Relaxed structures: R-3m PtCoO2(01-12) on P6/mmm YSi2(10-10)

6 cells of PtCoO2(01-12) on 6 of YSi2(10-10), with [2-1-10] along [1-210]; the film is strained by −3.2% and −3.7% in the plane and +3.1% along its normal. The learned potential PET-MAD placed the film on the substrate, for up to three pairs of terminations. DFT then relaxed up to 6 Å on each side of the interface, with the rest of the substrate held and the rest of the film rigid, and the same atoms of each slab alone.

The interface (30 Co, 60 O, 30 Pt, 48 Si and 24 Y atoms), relaxed in r2SCAN+rVV10:
192
Lattice="0 8.1334 0 -11.926 0 0 0 0 38.4" pbc="T T F"
Si -9.938 4.065 6.723
Si -5.963 4.065 6.723
Si -1.988 4.065 6.723
Si -9.938 8.131 6.723
Si -5.963 8.131 6.723
Si -1.988 8.131 6.723
Y -7.95 2.034 7.808
Y -3.975 2.034 7.808
Y 0.001 2.034 7.808
Y -7.95 6.101 7.808
Y -3.975 6.101 7.808
Y 0.001 6.101 7.808
Si -9.937 4.065 9
Si -5.961 4.065 9
Si -1.986 4.065 9
Si -9.937 8.132 9
Si -5.961 8.132 9
Si -1.986 8.132 9
Si -9.937 2.03 10.202
Si -5.962 2.03 10.202
Si -1.987 2.03 10.202
Si -9.937 6.096 10.202
Si -5.962 6.096 10.202
Si -1.987 6.096 10.202
Y -7.952 4.066 11.403
Y -3.976 4.066 11.403
Y -0.001 4.066 11.403
Y -7.952 8.132 11.403
Y -3.976 8.132 11.403
Y -0.001 8.132 11.403
Si -9.938 2.033 12.518
Si -5.963 2.033 12.518
Si -1.988 2.033 12.518
Si -9.938 6.1 12.518
Si -5.963 6.1 12.518
Si -1.988 6.1 12.518
Si -9.938 0 13.692
Si -5.963 0 13.692
Si -1.988 0 13.692
Si -9.938 4.067 13.692
Si -5.963 4.067 13.692
Si -1.988 4.067 13.692
Y -7.913 2.033 14.801
Y -3.994 2.033 14.785
Y -0.032 2.032 14.782
Y -11.925 6.099 14.782
Y -7.937 6.099 14.823
Y -4.007 6.099 14.811
Si -9.851 0.04 15.975
Si -9.851 4.022 15.975
Si -2.073 4.108 15.983
Si -2.073 8.086 15.983
Si -5.978 0.009 16.062
Si -5.978 4.053 16.062
Si -9.812 6.097 17.116
Si -2.179 2.029 17.216
Si -9.742 2.03 17.256
Si -6.071 6.097 17.433
Si -1.988 6.096 17.374
Si -6.038 2.03 17.503
Y -0.002 0.162 17.974
Y -0.002 3.894 17.975
Y -3.926 4.185 18.483
Y -3.925 8.006 18.483
Y -8.043 0.001 18.693
Y -8.043 4.057 18.692
Si -10.597 6.094 19.2
Si -1.655 2.027 19.44
Si -10.429 2.028 19.491
Si -0.947 6.095 19.485
Si -5.523 2.027 19.744
Si -5.998 6.094 19.744
O -8.881 2.028 20.632
O -3.095 4.677 20.551
O -3.095 7.513 20.551
O -2.913 2.028 20.71
O -8.88 4.696 20.684
O -8.88 7.493 20.684
Co -4.148 6.094 21.232
Co -10.052 0.68 21.322
Co -4.137 0.712 21.299
Co -4.138 3.344 21.298
Co -10.052 3.376 21.322
Pt -1.167 4.679 21.328
Co -9.995 6.095 21.291
Pt -1.167 7.511 21.328
Pt -7.045 2.028 21.507
Pt -7.038 4.718 21.461
Pt -7.038 7.471 21.46
Pt -1.077 2.028 21.678
O -11.153 4.741 21.962
O -5.144 4.718 22.047
O -11.153 7.448 21.962
O -5.144 7.471 22.047
O -11.095 2.028 22.103
O -5.156 2.028 22.157
O -3.473 6.095 23.212
O -9.437 0.656 23.252
O -3.461 0.66 23.274
O -9.437 3.4 23.252
O -3.461 3.396 23.274
O -9.45 6.095 23.251
Co -10.565 4.745 23.828
Co -4.578 4.743 23.844
Co -10.565 7.445 23.828
Co -4.578 7.446 23.844
Pt -1.621 0.644 23.92
Pt -7.584 0.661 23.889
Co -10.527 2.028 23.87
Co -4.561 2.028 23.892
Pt -7.584 3.394 23.89
Pt -1.621 3.412 23.92
Pt -7.603 6.095 23.925
Pt -1.633 6.095 23.875
O -11.658 0.671 24.48
O -5.696 0.671 24.483
O -11.658 3.385 24.48
O -5.696 3.385 24.483
O -11.678 6.095 24.469
O -5.707 6.095 24.478
O -9.999 2.028 25.692
O -4.035 2.028 25.701
O -10.004 4.74 25.668
O -4.038 4.741 25.679
O -10.004 7.449 25.668
O -4.038 7.448 25.679
Co -11.116 0.672 26.291
Co -5.152 0.672 26.291
Pt -8.135 2.028 26.291
Pt -2.172 2.028 26.291
Co -11.116 3.383 26.291
Co -5.152 3.383 26.291
Pt -8.135 4.739 26.291
Pt -2.172 4.739 26.291
Co -11.116 6.094 26.291
Co -5.152 6.094 26.291
Pt -8.135 7.45 26.291
Pt -2.172 7.45 26.291
O -6.267 2.028 26.89
O -0.304 2.028 26.89
O -6.267 4.739 26.89
O -0.304 4.739 26.89
O -6.267 7.45 26.89
O -0.304 7.45 26.89
O -10.563 0.671 28.088
O -4.6 0.671 28.088
O -10.563 3.382 28.088
O -4.6 3.382 28.088
O -10.563 6.093 28.088
O -4.6 6.093 28.088
Pt -8.688 0.671 28.663
Pt -2.725 0.671 28.663
Co -11.667 2.026 28.711
Co -5.704 2.026 28.711
Pt -8.688 3.382 28.663
Pt -2.725 3.382 28.663
Co -11.667 4.737 28.711
Co -5.704 4.737 28.711
Pt -8.688 6.093 28.663
Pt -2.725 6.093 28.663
Co -11.667 7.448 28.711
Co -5.704 7.448 28.711
O -6.818 0.67 29.302
O -0.855 0.67 29.302
O -6.818 3.381 29.302
O -0.855 3.381 29.302
O -6.818 6.093 29.302
O -0.855 6.093 29.302
O -11.12 2.024 30.526
O -5.157 2.024 30.526
O -11.12 4.735 30.526
O -5.157 4.735 30.526
O -11.12 7.446 30.526
O -5.157 7.446 30.526
Co -6.341 0.667 31.105
Co -0.379 0.667 31.105
Pt -9.217 2.028 31.052
Pt -3.254 2.028 31.052
Co -6.341 3.378 31.105
Co -0.379 3.378 31.105
Pt -9.217 4.739 31.052
Pt -3.254 4.739 31.052
Co -6.341 6.09 31.105
Co -0.379 6.09 31.105
Pt -9.217 7.45 31.052
Pt -3.254 7.45 31.052
O -7.387 2.023 31.718
O -1.424 2.023 31.718
O -7.387 4.734 31.718
O -1.424 4.734 31.718
O -7.387 7.445 31.718
O -1.424 7.445 31.718

The strained slab of R-3m PtCoO2(01-12) alone (30 Co, 60 O and 30 Pt atoms), relaxed in r2SCAN+rVV10:
120
Lattice="0 8.1334 0 -11.926 0 0 0 0 24" pbc="T T F"
O -8.85 2.03 6.553
O -2.887 2.03 6.553
O -8.85 4.741 6.553
O -2.887 4.741 6.553
O -8.85 7.452 6.553
O -2.887 7.452 6.553
Co -9.889 0.674 7.164
Co -3.926 0.674 7.164
Pt -7.011 2.03 7.21
Pt -1.048 2.03 7.21
Co -9.889 3.385 7.164
Co -3.926 3.385 7.164
Pt -7.011 4.741 7.21
Pt -1.048 4.741 7.21
Co -9.889 6.096 7.164
Co -3.926 6.096 7.164
Pt -7.011 7.452 7.21
Pt -1.048 7.452 7.21
O -11.067 2.03 7.752
O -5.104 2.03 7.752
O -11.067 4.741 7.753
O -5.104 4.741 7.753
O -11.067 7.452 7.753
O -5.104 7.452 7.753
O -9.426 0.674 8.983
O -3.463 0.674 8.983
O -9.426 3.385 8.983
O -3.463 3.385 8.983
O -9.426 6.096 8.983
O -3.463 6.096 8.983
Pt -7.563 0.674 9.595
Pt -1.6 0.674 9.595
Co -10.542 2.03 9.566
Co -4.579 2.03 9.566
Pt -7.563 3.385 9.595
Pt -1.6 3.385 9.595
Co -10.542 4.741 9.566
Co -4.579 4.741 9.566
Pt -7.563 6.096 9.595
Pt -1.6 6.096 9.595
Co -10.542 7.452 9.566
Co -4.579 7.452 9.566
O -11.657 0.674 10.186
O -5.694 0.674 10.186
O -11.657 3.385 10.186
O -5.694 3.385 10.186
O -11.657 6.096 10.186
O -5.694 6.096 10.186
O -9.997 2.029 11.399
O -4.034 2.029 11.399
O -9.997 4.74 11.399
O -4.034 4.74 11.399
O -9.997 7.452 11.399
O -4.034 7.452 11.399
Co -11.111 0.674 12.002
Co -5.148 0.674 12.002
Pt -8.13 2.029 12.002
Pt -2.167 2.029 12.002
Co -11.111 3.385 12.002
Co -5.148 3.385 12.002
Pt -8.13 4.74 12.002
Pt -2.167 4.74 12.002
Co -11.111 6.096 12.002
Co -5.148 6.096 12.002
Pt -8.13 7.452 12.002
Pt -2.167 7.452 12.002
O -6.262 2.029 12.601
O -0.299 2.029 12.601
O -6.262 4.74 12.601
O -0.299 4.74 12.601
O -6.262 7.451 12.601
O -0.299 7.451 12.601
O -10.558 0.673 13.799
O -4.595 0.673 13.799
O -10.558 3.384 13.799
O -4.595 3.384 13.799
O -10.558 6.095 13.799
O -4.595 6.095 13.799
Pt -8.684 0.672 14.375
Pt -2.721 0.672 14.375
Co -11.662 2.027 14.422
Co -5.699 2.027 14.422
Pt -8.684 3.383 14.375
Pt -2.721 3.383 14.375
Co -11.662 4.738 14.422
Co -5.699 4.738 14.422
Pt -8.684 6.095 14.375
Pt -2.721 6.095 14.375
Co -11.662 7.449 14.422
Co -5.699 7.449 14.422
O -6.813 0.672 15.013
O -0.85 0.672 15.013
O -6.813 3.383 15.013
O -0.85 3.383 15.013
O -6.813 6.094 15.013
O -0.85 6.094 15.013
O -11.115 2.025 16.237
O -5.152 2.025 16.237
O -11.115 4.737 16.237
O -5.152 4.737 16.237
O -11.115 7.448 16.237
O -5.152 7.448 16.237
Co -6.337 0.669 16.816
Co -0.374 0.669 16.816
Pt -9.212 2.03 16.763
Pt -3.249 2.03 16.763
Co -6.337 3.38 16.816
Co -0.374 3.38 16.816
Pt -9.212 4.741 16.763
Pt -3.249 4.741 16.763
Co -6.337 6.091 16.816
Co -0.374 6.091 16.816
Pt -9.212 7.452 16.763
Pt -3.249 7.452 16.763
O -7.382 2.024 17.429
O -1.419 2.024 17.429
O -7.382 4.735 17.429
O -1.419 4.735 17.429
O -7.382 7.446 17.429
O -1.419 7.446 17.429
